Relaxed structures from a DFT study of atomic Rh adsorbed on Rh(111) precovered with 15.9 Si per nm²

They can include metastable forms and reference structures, such as a clean host or a free molecule. Learned potentials proposed many of the starting structures, and made any amorphous part.

A slab (Rh65Si16), relaxed in rev-vdW-DF2 with the first 32 atoms held:
81
Lattice="10.7803 0 0 -5.3901 9.336 0 0 0 22.5" pbc="T T F"
Rh 0 1.556 6
Rh 2.695 1.556 6
Rh 5.39 1.556 6
Rh 8.085 1.556 6
Rh -1.347 3.89 6
Rh 1.347 3.89 6
Rh 4.043 3.89 6
Rh 6.738 3.89 6
Rh -2.695 6.224 6
Rh 0 6.224 6
Rh 2.695 6.224 6
Rh 5.39 6.224 6
Rh -4.043 8.558 6
Rh -1.348 8.558 6
Rh 1.348 8.558 6
Rh 4.043 8.558 6
Rh 1.347 0.778 8.2
Rh 4.043 0.778 8.2
Rh 6.738 0.778 8.2
Rh 9.433 0.778 8.2
Rh 0 3.112 8.2
Rh 2.695 3.112 8.2
Rh 5.39 3.112 8.2
Rh 8.085 3.112 8.2
Rh -1.347 5.446 8.2
Rh 1.347 5.446 8.2
Rh 4.043 5.446 8.2
Rh 6.738 5.446 8.2
Rh -2.695 7.78 8.2
Rh 0 7.78 8.2
Rh 2.695 7.78 8.2
Rh 5.39 7.78 8.2
Rh 2.691 0.003 10.367
Rh 5.383 0.003 10.371
Rh 8.076 0.002 10.365
Rh 10.776 0.003 10.363
Rh 1.343 2.338 10.365
Rh 4.035 2.34 10.371
Rh 6.729 2.339 10.366
Rh 9.426 2.341 10.365
Rh -0.005 4.673 10.371
Rh 2.689 4.671 10.37
Rh 5.382 4.672 10.371
Rh 8.079 4.673 10.371
Rh -1.352 7.005 10.37
Rh 1.341 7.004 10.371
Rh 4.036 7.004 10.365
Rh 6.733 7.003 10.367
Rh -0.007 1.552 12.627
Rh 8.091 1.552 12.634
Rh 4.044 3.889 12.636
Rh -2.697 6.225 12.646
Rh -4.043 8.558 12.639
Rh -1.349 8.559 12.646
Rh 4.043 8.566 12.627
Rh 2.68 1.554 12.656
Rh 5.401 1.556 12.661
Rh -1.348 3.891 12.661
Rh 1.341 3.878 12.659
Rh 6.744 3.881 12.661
Rh 0 6.224 12.654
Rh 2.702 6.235 12.659
Rh 5.384 6.238 12.656
Rh 1.347 8.559 12.661
Si 4.035 2.165 14.526
Si 2.572 4.739 14.516
Si 5.533 4.76 14.526
Si 8.092 0.004 14.588
Si 1.276 2.283 14.592
Si 6.799 2.299 14.587
Si 9.433 2.326 14.588
Si -2.673 4.679 14.604
Si -0.018 4.665 14.601
Si -4.031 7.031 14.6
Si -1.352 7.004 14.576
Si 1.342 7.019 14.601
Si 4.051 7.089 14.592
Si -5.385 9.333 14.582
Si -2.715 9.312 14.6
Si 0.001 9.312 14.604
Rh 4.054 3.883 15.975

A slab (Rh65Si16), relaxed in rev-vdW-DF2 with the first 32 atoms held:
81
Lattice="10.7803 0 0 -5.3901 9.336 0 0 0 22.5" pbc="T T F"
Rh 0 1.556 6
Rh 2.695 1.556 6
Rh 5.39 1.556 6
Rh 8.085 1.556 6
Rh -1.347 3.89 6
Rh 1.347 3.89 6
Rh 4.043 3.89 6
Rh 6.738 3.89 6
Rh -2.695 6.224 6
Rh 0 6.224 6
Rh 2.695 6.224 6
Rh 5.39 6.224 6
Rh -4.043 8.558 6
Rh -1.348 8.558 6
Rh 1.348 8.558 6
Rh 4.043 8.558 6
Rh 1.347 0.778 8.2
Rh 4.043 0.778 8.2
Rh 6.738 0.778 8.2
Rh 9.433 0.778 8.2
Rh 0 3.112 8.2
Rh 2.695 3.112 8.2
Rh 5.39 3.112 8.2
Rh 8.085 3.112 8.2
Rh -1.347 5.446 8.2
Rh 1.347 5.446 8.2
Rh 4.043 5.446 8.2
Rh 6.738 5.446 8.2
Rh -2.695 7.78 8.2
Rh 0 7.78 8.2
Rh 2.695 7.78 8.2
Rh 5.39 7.78 8.2
Rh 2.69 0.004 10.364
Rh 5.385 0.003 10.37
Rh 10.774 0.003 10.37
Rh 1.342 2.337 10.362
Rh 4.037 2.336 10.364
Rh 6.731 2.337 10.365
Rh 9.426 2.337 10.364
Rh -0.006 4.672 10.364
Rh 2.689 4.673 10.37
Rh 5.384 4.673 10.367
Rh 8.079 4.672 10.371
Rh -1.353 7.006 10.365
Rh 1.345 7.008 10.377
Rh 4.031 7.008 10.378
Rh 6.73 7.005 10.367
Rh 2.688 9.335 10.377
Rh 0 1.563 12.629
Rh 2.694 1.557 12.645
Rh 5.387 1.562 12.638
Rh 8.084 1.568 12.641
Rh 1.342 3.887 12.629
Rh 4.044 3.887 12.635
Rh -0.011 6.219 12.641
Rh -4.039 8.558 12.635
Rh -1.354 8.557 12.638
Rh -1.351 3.892 12.65
Rh 6.738 3.893 12.659
Rh -2.698 6.222 12.659
Rh 2.693 6.212 12.682
Rh 5.395 6.221 12.655
Rh 1.338 8.564 12.685
Rh 4.052 8.565 12.682
Si 8.096 0.078 14.549
Si 1.285 6.955 14.548
Si 0.044 0.034 14.573
Si 2.693 0.004 14.579
Si 5.354 0.021 14.575
Si -1.329 2.348 14.596
Si 1.337 2.34 14.579
Si 4.037 2.334 14.579
Si 6.728 2.349 14.592
Si -0.003 4.645 14.596
Si 2.687 4.614 14.573
Si -2.688 4.664 14.607
Si 5.382 4.654 14.594
Si -4.035 7.016 14.595
Si -1.365 7.002 14.592
Si 4.088 6.976 14.559
Rh 2.67 7.794 16.127
